Relaxed structures from a DFT study of these cases:
- MoCl5 adsorbed on a full inhibitor layer of butanethiol (bound by BuSH → C4H9S* + ½ H2; 5.6 per nm²) on bare TiN(100)
- the reaction [C4H9S]* + MoCl5 → Cl* + [C4H9S]MoCl4* at a full inhibitor layer of butanethiol (bound by BuSH → C4H9S* + ½ H2; 5.6 per nm²) on bare TiN(100)
- the reaction MoCl5 → MoCl4* + Cl* at a full inhibitor layer of butanethiol (bound by BuSH → C4H9S* + ½ H2; 5.6 per nm²) on bare TiN(100)
- MoCl5 adsorbed on a full inhibitor layer of butanethiol (bound by BuSH → C4H9S* + ½ H2; 5.6 per nm²), less one molecule per cell, on bare TiN(100)
- the reaction [C4H9S]* + MoCl5 → Cl* + [C4H9S]MoCl4 at a full inhibitor layer of butanethiol (bound by BuSH → C4H9S* + ½ H2; 5.6 per nm²), less one molecule per cell, on bare TiN(100)
- the reaction MoCl5 → MoCl4* + Cl* at a full inhibitor layer of butanethiol (bound by BuSH → C4H9S* + ½ H2; 5.6 per nm²), less one molecule per cell, on bare TiN(100)

They can include metastable forms and reference structures, such as a clean host or a free molecule. Learned potentials proposed many of the starting structures, and made any amorphous part.

A slab (C40Cl5H90MoN80S10Ti80, net moment 1.5 μB), relaxed in r2SCAN+rVV10 with the first 80 atoms held:
306
Lattice="13.3585 0 0 0 13.3585 0 0 0 32.5" pbc="T T F"
N 0 0 6
N 6.679 0 6
Ti 4.676 0.668 6
Ti 11.355 0.668 6
N 2.672 1.336 6
N 9.351 1.336 6
Ti 0.668 2.004 6
Ti 7.347 2.004 6
N 5.343 2.672 6
N 12.023 2.672 6
Ti 3.34 3.34 6
Ti 10.019 3.34 6
N 1.336 4.008 6
N 8.015 4.008 6
Ti 6.011 4.676 6
Ti 12.691 4.676 6
N 4.008 5.343 6
N 10.687 5.343 6
Ti 2.004 6.011 6
Ti 8.683 6.011 6
N 0 6.679 6
N 6.679 6.679 6
Ti 4.676 7.347 6
Ti 11.355 7.347 6
N 2.672 8.015 6
N 9.351 8.015 6
Ti 0.668 8.683 6
Ti 7.347 8.683 6
N 5.343 9.351 6
N 12.023 9.351 6
Ti 3.34 10.019 6
Ti 10.019 10.019 6
N 1.336 10.687 6
N 8.015 10.687 6
Ti 6.011 11.355 6
Ti 12.691 11.355 6
N 4.008 12.023 6
N 10.687 12.023 6
Ti 2.004 12.691 6
Ti 8.683 12.691 6
Ti 0 0 8.112
Ti 6.679 0 8.112
N 4.676 0.668 8.112
N 11.355 0.668 8.112
Ti 2.672 1.336 8.112
Ti 9.351 1.336 8.112
N 0.668 2.004 8.112
N 7.347 2.004 8.112
Ti 5.343 2.672 8.112
Ti 12.023 2.672 8.112
N 3.34 3.34 8.112
N 10.019 3.34 8.112
Ti 1.336 4.008 8.112
Ti 8.015 4.008 8.112
N 6.011 4.676 8.112
N 12.691 4.676 8.112
Ti 4.008 5.343 8.112
Ti 10.687 5.343 8.112
N 2.004 6.011 8.112
N 8.683 6.011 8.112
Ti 0 6.679 8.112
Ti 6.679 6.679 8.112
N 4.676 7.347 8.112
N 11.355 7.347 8.112
Ti 2.672 8.015 8.112
Ti 9.351 8.015 8.112
N 0.668 8.683 8.112
N 7.347 8.683 8.112
Ti 5.343 9.351 8.112
Ti 12.023 9.351 8.112
N 3.34 10.019 8.112
N 10.019 10.019 8.112
Ti 1.336 10.687 8.112
Ti 8.015 10.687 8.112
N 6.011 11.355 8.112
N 12.691 11.355 8.112
Ti 4.008 12.023 8.112
Ti 10.687 12.023 8.112
N 2.004 12.691 8.112
N 8.683 12.691 8.112
Ti 4.662 0.661 10.237
Ti 11.366 0.673 10.223
Ti 0.654 1.996 10.237
Ti 7.359 2.009 10.223
Ti 3.351 3.344 10.223
Ti 10.005 3.332 10.237
Ti 5.998 4.667 10.235
Ti 12.702 4.681 10.224
Ti 1.99 6.004 10.237
Ti 8.695 6.017 10.222
Ti 11.341 7.34 10.236
Ti 4.687 7.353 10.221
Ti 0.679 8.689 10.225
Ti 7.333 8.676 10.235
Ti 3.326 10.012 10.236
Ti 10.031 10.025 10.223
Ti 12.677 11.347 10.236
Ti 6.023 11.361 10.222
Ti 2.015 12.696 10.223
Ti 8.669 12.684 10.236
N 6.673 0.009 10.267
N 2.665 1.344 10.267
N 9.355 1.325 10.27
N 5.347 2.661 10.269
N 12.016 2.68 10.267
N 1.339 3.997 10.27
N 8.009 4.015 10.266
N 10.69 5.332 10.269
N 4.001 5.351 10.265
N 6.683 6.669 10.268
N 13.352 6.688 10.267
N 2.675 8.004 10.269
N 9.344 8.024 10.266
N 12.026 9.341 10.269
N 5.337 9.36 10.265
N 1.329 10.695 10.267
N 8.018 10.677 10.268
N 4.011 12.012 10.269
N 10.68 12.031 10.266
N 0.004 13.348 10.27
N 4.739 7.38 12.246
N 4.605 0.635 12.293
N 11.415 0.698 12.252
N 0.597 1.97 12.292
N 7.407 2.034 12.252
N 9.948 3.306 12.291
N 3.4 3.37 12.253
N 5.941 4.642 12.291
N 12.75 4.706 12.253
N 1.933 5.978 12.291
N 8.743 6.043 12.25
N 11.28 7.313 12.285
N 7.275 8.649 12.288
N 0.729 8.712 12.258
N 3.269 9.985 12.292
N 10.079 10.05 12.252
N 12.62 11.321 12.293
N 6.072 11.387 12.25
N 2.064 12.721 12.253
N 8.613 12.658 12.294
Ti 6.671 0.023 12.38
Ti 9.366 1.312 12.376
Ti 2.663 1.358 12.38
Ti 5.358 2.649 12.377
Ti 12.014 2.694 12.38
Ti 1.35 3.985 12.376
Ti 8.006 4.03 12.379
Ti 10.699 5.32 12.375
Ti 4.002 5.362 12.376
Ti 6.694 6.657 12.375
Ti 13.348 6.702 12.379
Ti 2.687 7.992 12.373
Ti 9.341 8.039 12.376
Ti 12.036 9.331 12.376
Ti 5.336 9.374 12.378
Ti 1.329 10.707 12.381
Ti 8.027 10.668 12.375
Ti 4.021 12.001 12.376
Ti 10.679 12.044 12.38
Ti 0.014 13.334 12.376
S 10.288 0.078 14.507
S 6.271 1.423 14.506
S 2.256 2.747 14.503
S 11.608 4.091 14.502
S 7.607 5.429 14.5
S 3.613 6.75 14.486
S 12.902 8.098 14.499
S 8.92 9.451 14.492
S 4.936 10.772 14.498
S 0.935 12.096 14.506
H 1.446 5.891 15.102
H 10.704 7.28 15.092
H 4.097 0.605 15.175
H 0.083 1.915 15.157
H 9.434 3.267 15.165
H 5.438 4.604 15.176
H 6.75 8.622 15.159
H 2.767 9.955 15.183
H 12.133 11.255 15.192
H 8.122 12.606 15.183
C 2.384 6.077 15.64
C 11.641 7.444 15.638
C 5.053 0.765 15.688
C 1.035 2.079 15.677
C 10.39 3.423 15.679
C 6.395 4.768 15.686
C 7.705 8.783 15.671
C 3.729 10.103 15.686
C 13.094 11.415 15.695
C 9.079 12.767 15.692
H 1.406 1.1 15.986
H 10.76 2.442 15.983
H 6.768 3.79 15.998
H 2.76 5.109 15.977
H 12 6.466 15.964
H 8.079 7.803 15.976
H 4.096 9.118 15.982
H 0.115 10.433 15.988
H 9.453 11.788 15.998
H 5.421 13.143 16.001
H 1.778 7.975 16.429
H 4.461 2.644 16.545
H 0.423 3.949 16.535
H 5.8 6.646 16.539
H 10.952 9.295 16.486
H 7.102 10.651 16.544
H 8.488 1.282 16.561
H 9.782 5.288 16.552
H 3.142 11.968 16.573
H 12.491 13.271 16.591
C 2.163 7.022 16.806
C 11.44 8.375 16.825
C 8.917 0.33 16.892
C 4.888 1.694 16.882
C 0.858 3.003 16.872
C 10.229 4.345 16.88
C 6.235 5.7 16.878
C 7.54 9.703 16.872
C 3.588 11.02 16.893
C 12.941 12.324 16.905
H 12.419 8.667 17.214
H 9.907 0.556 17.306
H 5.878 1.922 17.296
H 1.842 3.24 17.293
H 11.22 4.586 17.28
H 7.228 5.936 17.28
H 0.266 6.16 17.337
H 3.123 7.236 17.29
H 8.53 9.936 17.282
H 4.586 11.256 17.279
H 0.577 12.563 17.302
H 12.361 2.141 17.54
H 3.028 0.852 17.562
H 8.393 3.473 17.589
H 4.386 4.857 17.589
H 9.644 7.448 17.57
H 5.692 8.838 17.557
H 1.76 10.153 17.623
H 11.114 11.433 17.612
H 7.058 12.842 17.569
C 1.198 6.45 17.835
C 10.635 7.729 17.948
C 4.016 1.087 17.976
C 13.344 2.386 17.961
C 9.385 3.721 17.986
C 5.38 5.099 17.987
C 6.681 9.078 17.966
C 2.756 10.4 18.01
C 12.105 11.685 18.009
C 8.047 13.074 17.983
H 11.121 6.793 18.241
H 4.446 0.129 18.286
H 0.425 1.432 18.272
H 9.837 2.769 18.286
H 5.819 4.145 18.299
H 1.616 5.53 18.26
H 7.122 8.121 18.263
H 3.207 9.448 18.313
H 12.563 10.735 18.303
H 8.478 12.114 18.286
H 0.499 8.374 18.58
H 7.448 1.571 18.945
H 3.418 2.951 18.93
H 12.738 4.249 18.913
H 4.77 6.963 18.935
H 10.008 9.567 18.929
H 6.089 10.929 18.941
H 11.485 0.165 18.993
H 8.77 5.57 18.953
C 0.904 7.43 18.953
H 2.156 12.254 18.973
C 7.897 0.609 19.206
C 3.864 1.989 19.194
C 13.182 3.286 19.178
C 9.242 4.618 19.209
C 5.242 6.013 19.197
C 10.491 8.618 19.176
C 6.527 9.961 19.197
C 2.628 11.301 19.229
C 11.959 12.569 19.24
H 1.821 7.679 19.494
H 0.786 3.495 19.649
H 6.219 6.242 19.631
H 11.464 8.844 19.617
H 8.867 0.813 19.665
H 4.833 2.194 19.655
H 10.215 4.842 19.653
H 0.173 7.018 19.652
H 7.496 10.152 19.666
H 3.61 11.522 19.656
H 12.933 12.789 19.682
H 12.542 2.824 19.933
H 9.893 8.128 19.947
H 5.882 9.49 19.941
H 7.265 0.139 19.962
H 3.229 1.524 19.951
H 8.63 4.141 19.977
H 4.632 5.557 19.977
H 2.035 10.823 20.01
H 11.353 12.08 20.005
Cl 2.15 5.416 21.408
Cl 0.298 9.282 21.658
Cl 3.381 8.366 21.778
Cl 12.571 6.334 22.297
Mo 1.327 7.348 22.327
Cl 1.609 7.344 24.517

A slab (C40Cl5H90MoN80S10Ti80, net moment 1.6 μB), relaxed in r2SCAN+rVV10 with the first 80 atoms held:
306
Lattice="13.3585 0 0 0 13.3585 0 0 0 32.5" pbc="T T F"
N 0 0 6
N 6.679 0 6
Ti 4.676 0.668 6
Ti 11.355 0.668 6
N 2.672 1.336 6
N 9.351 1.336 6
Ti 0.668 2.004 6
Ti 7.347 2.004 6
N 5.343 2.672 6
N 12.023 2.672 6
Ti 3.34 3.34 6
Ti 10.019 3.34 6
N 1.336 4.008 6
N 8.015 4.008 6
Ti 6.011 4.676 6
Ti 12.691 4.676 6
N 4.008 5.343 6
N 10.687 5.343 6
Ti 2.004 6.011 6
Ti 8.683 6.011 6
N 0 6.679 6
N 6.679 6.679 6
Ti 4.676 7.347 6
Ti 11.355 7.347 6
N 2.672 8.015 6
N 9.351 8.015 6
Ti 0.668 8.683 6
Ti 7.347 8.683 6
N 5.343 9.351 6
N 12.023 9.351 6
Ti 3.34 10.019 6
Ti 10.019 10.019 6
N 1.336 10.687 6
N 8.015 10.687 6
Ti 6.011 11.355 6
Ti 12.691 11.355 6
N 4.008 12.023 6
N 10.687 12.023 6
Ti 2.004 12.691 6
Ti 8.683 12.691 6
Ti 0 0 8.112
Ti 6.679 0 8.112
N 4.676 0.668 8.112
N 11.355 0.668 8.112
Ti 2.672 1.336 8.112
Ti 9.351 1.336 8.112
N 0.668 2.004 8.112
N 7.347 2.004 8.112
Ti 5.343 2.672 8.112
Ti 12.023 2.672 8.112
N 3.34 3.34 8.112
N 10.019 3.34 8.112
Ti 1.336 4.008 8.112
Ti 8.015 4.008 8.112
N 6.011 4.676 8.112
N 12.691 4.676 8.112
Ti 4.008 5.343 8.112
Ti 10.687 5.343 8.112
N 2.004 6.011 8.112
N 8.683 6.011 8.112
Ti 0 6.679 8.112
Ti 6.679 6.679 8.112
N 4.676 7.347 8.112
N 11.355 7.347 8.112
Ti 2.672 8.015 8.112
Ti 9.351 8.015 8.112
N 0.668 8.683 8.112
N 7.347 8.683 8.112
Ti 5.343 9.351 8.112
Ti 12.023 9.351 8.112
N 3.34 10.019 8.112
N 10.019 10.019 8.112
Ti 1.336 10.687 8.112
Ti 8.015 10.687 8.112
N 6.011 11.355 8.112
N 12.691 11.355 8.112
Ti 4.008 12.023 8.112
Ti 10.687 12.023 8.112
N 2.004 12.691 8.112
N 8.683 12.691 8.112
Ti 4.661 0.662 10.237
Ti 11.367 0.673 10.225
Ti 0.655 1.997 10.238
Ti 7.359 2.01 10.223
Ti 3.35 3.345 10.225
Ti 10.006 3.332 10.236
Ti 5.998 4.669 10.236
Ti 12.703 4.682 10.225
Ti 1.991 6.004 10.238
Ti 8.694 6.017 10.222
Ti 11.342 7.34 10.237
Ti 4.685 7.352 10.224
Ti 0.679 8.687 10.226
Ti 7.333 8.676 10.237
Ti 3.325 10.012 10.237
Ti 10.03 10.024 10.225
Ti 12.677 11.347 10.237
Ti 6.022 11.361 10.224
Ti 2.014 12.697 10.226
Ti 8.67 12.684 10.236
N 6.673 0.009 10.266
N 2.665 1.344 10.268
N 9.355 1.326 10.268
N 5.347 2.663 10.269
N 12.017 2.68 10.267
N 1.339 3.998 10.27
N 8.009 4.016 10.266
N 10.691 5.333 10.269
N 4.001 5.351 10.267
N 6.682 6.67 10.269
N 13.353 6.687 10.268
N 2.675 8.005 10.27
N 9.344 8.024 10.267
N 12.026 9.341 10.269
N 5.336 9.359 10.267
N 1.329 10.694 10.267
N 8.018 10.677 10.267
N 4.01 12.014 10.268
N 10.68 12.03 10.267
N 0.003 13.349 10.27
N 8.743 6.043 12.247
N 4.605 0.636 12.293
N 11.415 0.698 12.255
N 0.598 1.97 12.293
N 7.409 2.036 12.251
N 9.949 3.306 12.292
N 3.4 3.371 12.258
N 5.943 4.643 12.296
N 12.752 4.707 12.253
N 1.935 5.979 12.297
N 11.282 7.313 12.291
N 4.736 7.378 12.252
N 7.273 8.649 12.288
N 0.728 8.712 12.258
N 3.267 9.984 12.29
N 10.079 10.049 12.257
N 12.618 11.32 12.289
N 6.072 11.387 12.252
N 2.063 12.723 12.259
N 8.611 12.658 12.291
Ti 6.67 0.023 12.379
Ti 9.365 1.314 12.375
Ti 2.663 1.361 12.384
Ti 5.358 2.652 12.376
Ti 12.015 2.692 12.38
Ti 1.349 3.987 12.379
Ti 8.009 4.029 12.38
Ti 10.701 5.322 12.376
Ti 4 5.361 12.384
Ti 6.691 6.656 12.374
Ti 13.351 6.701 12.385
Ti 2.687 7.99 12.378
Ti 9.339 8.039 12.379
Ti 12.034 9.327 12.377
Ti 5.334 9.376 12.378
Ti 1.327 10.705 12.382
Ti 8.027 10.668 12.375
Ti 4.017 12.006 12.376
Ti 10.678 12.043 12.38
Ti 0.014 13.335 12.377
S 10.27 0.078 14.503
S 6.274 1.437 14.499
S 2.248 2.754 14.514
S 11.619 4.084 14.5
S 7.64 5.431 14.499
S 3.626 6.752 14.508
S 12.929 8.088 14.505
S 8.9 9.446 14.497
S 4.912 10.797 14.492
S 0.909 12.081 14.504
H 0.063 1.941 15.145
H 10.761 7.235 15.138
H 6.703 8.64 15.11
H 4.099 0.642 15.189
H 9.442 3.288 15.182
H 1.477 5.895 15.215
H 2.741 9.976 15.166
H 12.097 11.241 15.153
H 8.089 12.633 15.165
H 5.495 4.622 15.273
C 7.646 8.798 15.646
C 5.063 0.786 15.69
C 1.021 2.056 15.665
C 10.41 3.411 15.681
C 6.481 4.757 15.731
C 2.42 6.131 15.723
C 11.702 7.419 15.671
C 3.697 10.138 15.676
C 13.05 11.395 15.672
C 9.048 12.773 15.677
H 1.372 1.055 15.925
H 10.763 2.415 15.956
H 6.857 3.767 15.999
H 12.083 6.45 16
H 8.003 7.819 15.969
H 4.072 9.16 15.985
H 0.064 10.412 15.968
H 9.406 11.785 15.974
H 5.422 13.159 15.992
H 2.824 5.195 16.116
H 1.766 8.061 16.363
H 11.092 9.307 16.494
H 7 10.665 16.493
H 3.109 12.018 16.523
H 8.479 1.287 16.563
H 4.502 2.666 16.572
H 0.509 3.912 16.635
H 9.847 5.265 16.605
H 12.469 13.262 16.553
H 5.913 6.6 16.675
C 2.208 7.17 16.816
C 7.459 9.732 16.833
C 8.9 0.329 16.884
C 4.926 1.708 16.893
C 0.87 2.915 16.912
C 10.288 4.309 16.904
C 11.481 8.35 16.855
C 3.542 11.072 16.865
C 12.879 12.302 16.881
C 6.408 5.664 16.952
H 3.185 7.466 17.217
H 8.442 9.991 17.237
H 9.894 0.54 17.295
H 5.922 1.922 17.296
H 11.29 4.531 17.29
H 7.426 5.926 17.264
H 12.441 8.557 17.342
H 4.537 11.308 17.26
H 0.507 12.507 17.313
H 1.856 3.048 17.368
H 9.581 7.489 17.374
H 12.309 2.12 17.457
H 5.633 8.834 17.546
H 10.997 11.482 17.521
H 3.064 0.887 17.588
H 8.456 3.447 17.629
H 0.414 6.236 17.589
H 1.689 10.254 17.619
H 7.036 12.855 17.567
H 4.66 4.763 17.823
C 13.287 2.276 17.928
C 10.521 7.75 17.877
C 6.621 9.102 17.941
C 4.064 1.091 17.988
C 9.458 3.672 18.013
C 1.342 6.68 17.974
C 2.693 10.492 17.993
C 11.985 11.687 17.952
C 8.031 13.072 17.975
C 5.682 5.016 18.125
H 0.301 1.279 18.18
H 10.94 6.808 18.247
H 7.089 8.161 18.246
H 4.481 0.116 18.26
H 9.902 2.708 18.282
H 2.386 4.807 18.312
H 3.123 9.54 18.325
H 12.393 10.718 18.256
H 8.454 12.106 18.267
H 6.171 4.066 18.368
H 1.037 7.55 18.566
H 9.838 9.628 18.733
H 11.425 0.187 18.939
C 2.075 5.692 18.868
H 6.006 10.957 18.898
H 2.16 12.398 18.891
H 7.47 1.57 18.96
H 3.519 2.933 19.016
H 12.802 4.11 18.999
H 8.906 5.514 19.024
C 10.246 8.668 19.059
C 7.901 0.597 19.209
C 3.957 1.957 19.236
C 13.122 3.085 19.206
H 5.143 6.849 19.162
C 6.461 9.999 19.162
C 2.591 11.436 19.183
C 11.838 12.564 19.188
C 9.354 4.545 19.256
H 2.966 6.155 19.292
C 5.649 5.901 19.364
H 11.158 8.87 19.621
H 7.429 10.209 19.622
H 3.579 11.633 19.608
H 8.877 0.778 19.666
H 4.941 2.132 19.677
H 10.34 4.735 19.687
H 1.457 5.358 19.699
H 6.66 6.132 19.709
H 9.529 8.216 19.748
H 12.806 12.72 19.672
H 0.701 3.145 19.761
H 12.378 2.631 19.865
H 5.828 9.527 19.916
H 11.184 12.094 19.924
H 7.263 0.132 19.962
H 3.334 1.477 19.994
H 8.741 4.068 20.024
H 1.967 11.01 19.968
H 5.119 5.416 20.186
Cl 12.526 6.587 20.875
Cl 2.785 8.338 21.106
Cl 13.225 9.746 21.068
Mo 0.776 7.749 21.985
Cl 1.702 5.729 22.707
Cl 0.32 8.423 24.058

A slab (C40H90N80S10Ti80), relaxed in r2SCAN+rVV10 with the first 80 atoms held:
300
Lattice="13.3585 0 0 0 13.3585 0 0 0 27.5" pbc="T T F"
N 0 0 6
N 6.679 0 6
Ti 4.676 0.668 6
Ti 11.355 0.668 6
N 2.672 1.336 6
N 9.351 1.336 6
Ti 0.668 2.004 6
Ti 7.347 2.004 6
N 5.343 2.672 6
N 12.023 2.672 6
Ti 3.34 3.34 6
Ti 10.019 3.34 6
N 1.336 4.008 6
N 8.015 4.008 6
Ti 6.011 4.676 6
Ti 12.691 4.676 6
N 4.008 5.343 6
N 10.687 5.343 6
Ti 2.004 6.011 6
Ti 8.683 6.011 6
N 0 6.679 6
N 6.679 6.679 6
Ti 4.676 7.347 6
Ti 11.355 7.347 6
N 2.672 8.015 6
N 9.351 8.015 6
Ti 0.668 8.683 6
Ti 7.347 8.683 6
N 5.343 9.351 6
N 12.023 9.351 6
Ti 3.34 10.019 6
Ti 10.019 10.019 6
N 1.336 10.687 6
N 8.015 10.687 6
Ti 6.011 11.355 6
Ti 12.691 11.355 6
N 4.008 12.023 6
N 10.687 12.023 6
Ti 2.004 12.691 6
Ti 8.683 12.691 6
Ti 0 0 8.112
Ti 6.679 0 8.112
N 4.676 0.668 8.112
N 11.355 0.668 8.112
Ti 2.672 1.336 8.112
Ti 9.351 1.336 8.112
N 0.668 2.004 8.112
N 7.347 2.004 8.112
Ti 5.343 2.672 8.112
Ti 12.023 2.672 8.112
N 3.34 3.34 8.112
N 10.019 3.34 8.112
Ti 1.336 4.008 8.112
Ti 8.015 4.008 8.112
N 6.011 4.676 8.112
N 12.691 4.676 8.112
Ti 4.008 5.343 8.112
Ti 10.687 5.343 8.112
N 2.004 6.011 8.112
N 8.683 6.011 8.112
Ti 0 6.679 8.112
Ti 6.679 6.679 8.112
N 4.676 7.347 8.112
N 11.355 7.347 8.112
Ti 2.672 8.015 8.112
Ti 9.351 8.015 8.112
N 0.668 8.683 8.112
N 7.347 8.683 8.112
Ti 5.343 9.351 8.112
Ti 12.023 9.351 8.112
N 3.34 10.019 8.112
N 10.019 10.019 8.112
Ti 1.336 10.687 8.112
Ti 8.015 10.687 8.112
N 6.011 11.355 8.112
N 12.691 11.355 8.112
Ti 4.008 12.023 8.112
Ti 10.687 12.023 8.112
N 2.004 12.691 8.112
N 8.683 12.691 8.112
Ti 4.662 0.661 10.235
Ti 11.367 0.673 10.223
Ti 0.655 1.997 10.235
Ti 7.358 2.009 10.222
Ti 3.351 3.345 10.223
Ti 10.006 3.333 10.234
Ti 5.998 4.668 10.235
Ti 12.703 4.681 10.223
Ti 1.991 6.004 10.235
Ti 8.694 6.017 10.222
Ti 11.342 7.34 10.234
Ti 4.685 7.352 10.224
Ti 0.68 8.688 10.225
Ti 7.333 8.676 10.236
Ti 3.327 10.011 10.237
Ti 10.03 10.025 10.223
Ti 12.678 11.348 10.235
Ti 6.022 11.36 10.223
Ti 2.015 12.696 10.224
Ti 8.67 12.684 10.234
N 6.673 0.008 10.266
N 2.665 1.345 10.267
N 9.355 1.326 10.268
N 5.347 2.662 10.269
N 12.017 2.68 10.266
N 1.34 3.998 10.269
N 8.009 4.016 10.265
N 10.691 5.334 10.268
N 4.001 5.351 10.266
N 6.682 6.669 10.269
N 13.353 6.688 10.266
N 2.676 8.005 10.271
N 9.344 8.024 10.265
N 12.027 9.341 10.268
N 5.337 9.359 10.267
N 1.33 10.695 10.267
N 8.018 10.677 10.268
N 4.011 12.013 10.269
N 10.681 12.031 10.266
N 0.004 13.349 10.269
N 4.607 0.637 12.292
N 11.414 0.698 12.257
N 0.601 1.973 12.294
N 7.406 2.034 12.256
N 9.952 3.308 12.292
N 3.398 3.369 12.257
N 5.945 4.643 12.294
N 12.75 4.706 12.256
N 1.937 5.981 12.296
N 8.742 6.042 12.251
N 11.285 7.315 12.29
N 4.732 7.375 12.261
N 0.726 8.712 12.26
N 7.278 8.651 12.291
N 3.273 9.987 12.294
N 10.077 10.049 12.256
N 12.622 11.323 12.291
N 6.069 11.385 12.257
N 2.063 12.721 12.259
N 8.615 12.659 12.291
Ti 6.67 0.023 12.374
Ti 9.365 1.314 12.371
Ti 2.663 1.363 12.378
Ti 5.359 2.65 12.373
Ti 12.014 2.694 12.375
Ti 1.349 3.987 12.373
Ti 8.008 4.03 12.374
Ti 10.701 5.321 12.37
Ti 3.998 5.361 12.379
Ti 6.691 6.655 12.37
Ti 13.35 6.703 12.377
Ti 2.689 7.987 12.375
Ti 9.341 8.039 12.373
Ti 12.035 9.328 12.371
Ti 5.334 9.376 12.377
Ti 1.328 10.707 12.376
Ti 8.028 10.665 12.371
Ti 4.02 12.002 12.373
Ti 10.677 12.046 12.375
Ti 0.015 13.335 12.371
S 10.271 0.082 14.511
S 6.266 1.421 14.512
S 2.257 2.77 14.521
S 11.613 4.09 14.511
S 7.628 5.424 14.507
S 3.617 6.732 14.532
S 12.93 8.095 14.511
S 8.929 9.439 14.508
S 4.929 10.783 14.515
S 0.919 12.094 14.512
H 10.75 7.268 15.147
H 12.096 11.273 15.147
H 4.081 0.624 15.168
H 0.071 1.964 15.152
H 9.426 3.297 15.164
H 5.466 4.61 15.218
H 1.457 5.885 15.224
H 6.746 8.629 15.158
H 2.755 9.959 15.161
H 8.086 12.635 15.156
C 5.04 0.759 15.681
C 1.026 2.089 15.674
C 10.387 3.421 15.676
C 6.439 4.744 15.703
C 2.396 6.114 15.739
C 11.697 7.432 15.673
C 7.702 8.773 15.674
C 3.708 10.107 15.682
C 13.047 11.42 15.67
C 9.041 12.774 15.675
H 1.374 1.092 15.953
H 10.732 2.424 15.96
H 6.804 3.751 15.978
H 12.063 6.454 15.993
H 8.059 7.786 15.975
H 4.073 9.121 15.975
H 0.047 10.434 15.972
H 9.394 11.785 15.973
H 5.391 13.126 15.976
H 2.787 5.176 16.141
H 1.794 8.066 16.327
H 11.065 9.302 16.518
H 7.109 10.641 16.55
H 12.454 13.289 16.538
H 8.457 1.284 16.554
H 4.469 2.628 16.572
H 0.469 3.947 16.607
H 9.814 5.279 16.583
H 5.861 6.59 16.63
H 3.11 11.969 16.564
C 2.182 7.169 16.816
C 8.88 0.329 16.881
C 4.889 1.669 16.891
C 0.857 2.967 16.906
C 10.245 4.322 16.893
C 6.33 5.645 16.923
C 11.509 8.363 16.862
C 7.541 9.69 16.877
C 3.533 11.014 16.891
C 12.873 12.335 16.872
H 3.155 7.437 17.245
H 9.87 0.547 17.297
H 5.882 1.88 17.304
H 11.241 4.54 17.295
H 7.339 5.889 17.275
H 12.491 8.61 17.279
H 8.532 9.918 17.287
H 4.519 11.234 17.317
H 0.501 12.553 17.298
H 1.84 3.138 17.36
H 12.309 2.151 17.463
H 0.369 6.238 17.538
H 9.652 7.518 17.547
H 10.997 11.512 17.527
H 3.019 0.851 17.571
H 8.393 3.479 17.59
H 5.686 8.845 17.568
H 1.662 10.173 17.552
H 7.011 12.861 17.553
H 4.527 4.792 17.728
C 13.286 2.326 17.93
C 4.017 1.051 17.978
C 9.39 3.695 17.989
C 1.24 6.761 17.95
C 10.644 7.745 17.955
C 6.679 9.074 17.973
C 2.647 10.403 17.975
C 11.986 11.725 17.951
C 8.004 13.073 17.966
C 5.548 5.006 18.063
H 0.315 1.337 18.192
H 12.399 10.756 18.25
H 4.429 0.076 18.256
H 9.819 2.727 18.268
H 5.996 4.036 18.308
H 11.076 6.783 18.251
H 7.112 8.113 18.27
H 3.072 9.445 18.292
H 8.422 12.104 18.258
H 0.854 7.672 18.42
H 2.304 4.982 18.615
H 11.417 0.227 18.922
H 7.446 1.572 18.949
H 10.071 9.604 18.928
H 6.101 10.931 18.944
H 2.066 12.278 18.909
H 3.479 2.901 18.986
H 12.764 4.158 18.973
H 8.842 5.546 18.984
C 1.91 5.915 19.023
H 5.052 6.844 19.106
C 7.87 0.597 19.201
C 3.903 1.922 19.222
C 13.111 3.146 19.198
C 9.27 4.571 19.228
C 10.504 8.633 19.184
C 6.544 9.965 19.2
C 2.489 11.31 19.189
C 11.838 12.61 19.181
C 5.512 5.875 19.313
H 2.744 6.46 19.468
H 11.477 8.822 19.644
H 8.845 0.773 19.663
H 4.884 2.092 19.672
H 0.697 3.237 19.739
H 10.25 4.747 19.68
H 6.521 6.062 19.687
H 7.52 10.163 19.65
H 3.455 11.501 19.663
H 12.806 12.788 19.656
H 1.214 5.656 19.822
H 7.224 0.134 19.95
H 12.382 2.686 19.87
H 9.863 8.17 19.937
H 1.832 10.862 19.937
H 11.181 12.15 19.923
H 3.265 1.455 19.976
H 8.633 4.105 19.984
H 5.914 9.5 19.962
H 4.941 5.397 20.112
